Relaxed point defects in In4SeS5 (Pmmn)

Each is one defect in a periodic cell, named by the atoms that it adds and removes. Nearby atoms may have rearranged, and its site needn't be the most stable one. Unless it was free, the lattice is the bulk crystal's, which may come from another functional.

One In vacancy (In31S40Se8, net moment 1 μB), relaxed in r2SCAN+rVV10:
79
Lattice="7.7594 -10.2358 0 7.7594 10.2358 0 -23.2781 0 12.2427" pbc="T T T"
In 5.823 5.522 0.036
In 5.72 -4.881 0.084
In 9.667 5.576 0.135
In 9.794 -4.664 0.167
S 3.899 4.245 1.211
S 3.814 -5.972 1.314
S 7.729 4.397 1.337
S -0.036 2.002 1.396
S 7.706 -6.246 1.456
Se 5.864 -2.551 1.472
Se 5.78 7.796 1.486
S 1.961 -2.522 1.586
S 9.652 -2.55 1.617
S 3.95 0.672 1.602
S 7.759 0.674 1.58
S 11.659 0.673 1.644
In 0.001 -7.548 3.134
In 0.003 -2.795 3.097
In 3.88 -2.778 3.11
In 3.854 7.494 3.14
In -3.854 2.672 3.22
In 3.865 2.708 3.158
In -0.009 7.637 3.245
S -0.008 -0.657 4.303
S -3.93 -4.736 4.541
Se 1.701 2.39 4.488
S 0.007 5.537 4.479
S 3.926 -0.825 4.61
S -1.815 2.386 4.568
S -3.858 5.533 4.608
S -1.942 -7.762 4.69
S 0.048 -4.652 4.657
S -3.985 -0.819 4.652
S -7.751 -0.649 4.743
Se -5.842 2.444 4.867
In -1.931 0.142 5.831
In 1.913 0.11 5.856
In -1.883 4.495 5.937
In -5.862 -5.702 5.988
In -1.97 -5.432 6.055
In -9.745 -0.47 6.304
In -5.763 5.023 6.26
In -5.798 -0.434 6.386
Se -1.914 -2.717 7.436
S -0.011 0.397 7.536
S -3.93 -5.863 7.635
S -11.721 0.451 7.636
S -3.774 0.47 7.647
S -5.841 7.513 7.573
S -7.766 -5.87 7.654
Se -9.62 -2.752 7.677
S -7.795 4.356 7.685
S -3.74 4.403 7.681
S -5.889 -2.624 7.764
S -7.796 0.362 7.966
In -7.756 -7.918 9.062
In -3.827 -2.494 9.129
In -11.717 -2.381 9.138
In -11.69 2.409 9.111
In -3.781 2.418 9.108
In -7.755 2.474 9.205
In -7.754 7.606 9.164
In -7.739 -2.03 9.376
S -11.666 -4.353 10.688
S -17.394 2.589 10.683
S -9.753 2.717 10.656
S -11.686 5.802 10.702
S -15.499 6.039 10.711
Se -13.496 -7.493 10.763
S -15.47 -0.777 10.836
Se -13.622 2.663 10.795
S -15.49 -4.546 10.87
S -19.333 -0.759 10.897
S -11.603 -0.68 10.926
S -7.747 -0.674 11.592
In -17.395 0.395 12.103
In -13.573 0.322 12.196
In -21.128 0.495 12.153
In -9.811 0.685 12.18

One interstitial H atom (HIn24S30Se6, charge +1), relaxed in r2SCAN+rVV10:
61
Lattice="-7.7594 0 -6.1214 0 -10.2358 -6.1214 -7.7594 -10.2358 6.1214" pbc="T T T"
S -7.789 -9.602 -10.677
In -7.777 -12.735 -9.174
In -7.76 -7.667 -9.219
S -7.748 -4.1 -7.712
S -11.655 -14.676 -7.606
S -7.725 -10.876 -7.564
S -3.969 -10.853 -7.612
S -9.674 -7.682 -7.623
Se -5.823 -7.75 -7.522
Se -13.56 -17.949 -7.4
H -7.759 -3.188 -6.708
In -9.689 -15.633 -6.288
In -5.787 -5.374 -6.296
In -13.584 -15.456 -6.112
In -2.006 -10.27 -6.076
In -9.676 -10.423 -5.99
In -5.835 -10.619 -5.869
Se -9.699 -12.866 -4.729
S -7.747 -9.408 -4.685
S -7.772 -5.626 -4.728
S -7.797 -16.09 -4.623
S -11.585 -15.934 -4.594
S -5.835 -12.889 -4.585
S -11.622 -9.522 -4.633
S -3.907 -9.497 -4.624
S -3.88 -5.697 -4.611
S -5.827 -2.565 -4.612
In -11.691 -12.732 -3.076
In -7.743 -7.523 -3.093
In -3.873 -2.512 -3.066
In -7.751 -17.94 -2.971
In -11.597 -17.831 -3.047
In -7.778 -12.812 -3.013
In -3.861 -12.781 -3.044
In -11.658 -7.636 -3.033
In -3.863 -7.598 -3.049
S -7.71 -10.837 -1.555
S -7.75 -14.745 -1.503
S -11.643 -14.62 -1.486
S -11.758 -10.803 -1.541
S -3.823 -10.825 -1.544
S -9.677 -7.718 -1.504
S -7.737 -4.49 -1.542
S -3.893 -4.424 -1.496
S -9.707 -17.941 -1.413
Se -5.822 -7.715 -1.367
In -1.974 -5.427 -0.207
In -9.691 -15.569 -0.085
In -9.718 -10.266 -0.101
In -5.824 -5.263 -0.019
In -5.748 -10.458 0.056
In -13.526 -10.478 0.285
Se -9.771 -12.801 1.245
S -5.793 -12.793 1.376
Se -1.953 -2.571 1.35
S -7.745 -9.636 1.531
S -11.521 -9.534 1.543
S -3.841 -5.734 1.523
S -7.783 -15.885 1.633
In -7.78 -12.165 2.719
S -7.735 -10.832 4.747

One interstitial H atom (HIn24S30Se6, charge -1), loosely relaxed in r2SCAN+rVV10:
61
Lattice="-7.7594 0 -6.1214 0 -10.2358 -6.1214 -7.7594 -10.2358 6.1214" pbc="T T T"
S -7.809 -9.595 -10.758
In -7.737 -7.692 -9.158
S -11.704 -14.766 -7.698
S -3.939 -10.956 -7.657
S -7.687 -10.902 -7.727
S -9.701 -7.748 -7.605
S -7.737 -4.516 -7.632
Se -13.583 -17.928 -7.446
Se -5.823 -7.756 -7.443
In -9.684 -15.387 -6.282
In -9.7 -10.27 -6.298
In -1.959 -10.208 -6.236
In -5.835 -10.505 -6
In -5.83 -5.104 -6.013
In -13.549 -15.17 -5.945
Se -9.706 -12.833 -5.081
S -11.566 -16.074 -4.657
S -7.816 -9.647 -4.654
S -3.86 -9.596 -4.651
S -5.814 -2.6 -4.713
S -7.821 -16.029 -4.639
S -13.477 -12.814 -4.575
S -5.928 -12.841 -4.597
S -11.551 -9.618 -4.636
S -7.812 -5.872 -4.621
S -3.817 -5.795 -4.599
In -3.858 -2.606 -3.152
In -3.918 -12.83 -3.103
In -7.767 -2.592 -3.144
In -11.654 -17.94 -3.033
In -7.748 -17.917 -3.043
In -11.373 -12.833 -2.992
In -8.029 -12.809 -2.996
In -7.726 -7.794 -3.026
In -11.653 -7.74 -3.034
In -3.898 -7.706 -3.044
H -9.699 -12.833 -2.077
S -11.735 -14.835 -1.551
S -3.968 -10.887 -1.584
S -7.674 -4.52 -1.604
S -9.697 -17.955 -1.47
S -7.628 -14.806 -1.538
S -11.722 -10.827 -1.549
S -7.652 -10.817 -1.527
S -9.695 -7.683 -1.48
S -3.909 -4.469 -1.513
Se -5.804 -7.672 -1.316
In -9.685 -15.467 -0.161
In -9.694 -10.13 -0.142
In -1.951 -5.32 -0.119
In -13.592 -10.271 0.053
In -5.831 -4.966 0.108
In -5.8 -10.4 0.159
Se -9.666 -12.824 1.259
Se -1.976 -2.614 1.309
S -7.799 -16.033 1.513
S -11.59 -9.627 1.531
S -7.798 -9.601 1.53
S -3.862 -5.841 1.485
In -7.748 -12.863 3.009
S -7.753 -10.966 4.603

One interstitial H atom (HIn24S30Se6, charge +3), loosely relaxed in r2SCAN+rVV10:
61
Lattice="-7.7594 0 -6.1214 0 -10.2358 -6.1214 -7.7594 -10.2358 6.1214" pbc="T T T"
S -7.689 -9.755 -9.979
In -7.763 -7.324 -8.94
S -7.749 -11.032 -8.35
S -3.844 -10.866 -7.842
S -7.741 -4.59 -7.567
Se -13.609 -18.004 -7.545
S -9.747 -7.687 -7.513
S -11.61 -14.256 -7.432
Se -5.72 -7.716 -7.434
S -7.854 -14.051 -7.195
In -9.69 -15.637 -6.402
In -5.829 -10.403 -6.41
In -9.758 -5.408 -6.188
In -2.028 -10.467 -6.067
In -9.902 -10.445 -5.959
In -5.741 -5.306 -6.028
S -7.813 -9.315 -5.247
S -3.913 -9.532 -4.782
S -11.628 -15.822 -4.74
Se -9.752 -12.816 -4.69
S -5.816 -12.628 -4.695
S -5.719 -2.776 -4.736
S -11.825 -9.609 -4.558
S -3.703 -5.733 -4.56
S -7.85 -15.88 -4.548
S -7.779 -5.854 -4.442
S -13.603 -12.876 -4.226
In -7.759 -3.407 -3.445
In -11.613 -17.625 -3.079
In -7.733 -12.739 -3.096
In -3.857 -12.646 -3.131
In -11.66 -7.661 -3.083
In -3.784 -7.719 -3.099
In -7.859 -8.189 -3.027
In -3.872 -2.714 -3.035
In -11.525 -12.806 -2.812
S -7.817 -10.607 -1.733
S -9.661 -17.988 -1.561
S -3.85 -10.628 -1.644
Se -5.878 -7.357 -1.562
S -11.608 -14.877 -1.544
S -9.75 -7.67 -1.493
S -4.004 -4.544 -1.457
S -11.647 -10.858 -1.365
S -7.737 -14.236 -1.164
In -5.757 -15.601 -0.347
In -5.838 -9.651 -0.296
In -9.624 -15.762 -0.225
In -9.7 -10.432 0.206
In -5.847 -4.806 0.244
In -13.5 -10.618 0.47
Se -2.005 -2.679 1.207
S -7.675 -16.168 1.338
S -11.635 -9.268 1.399
Se -9.593 -12.854 1.521
S -7.666 -9.634 1.499
S -3.859 -5.649 1.654
H -5.827 -11.529 1.778
In -7.755 -7.65 2.963
In -7.836 -12.719 3.42
S -7.665 -10.702 4.891
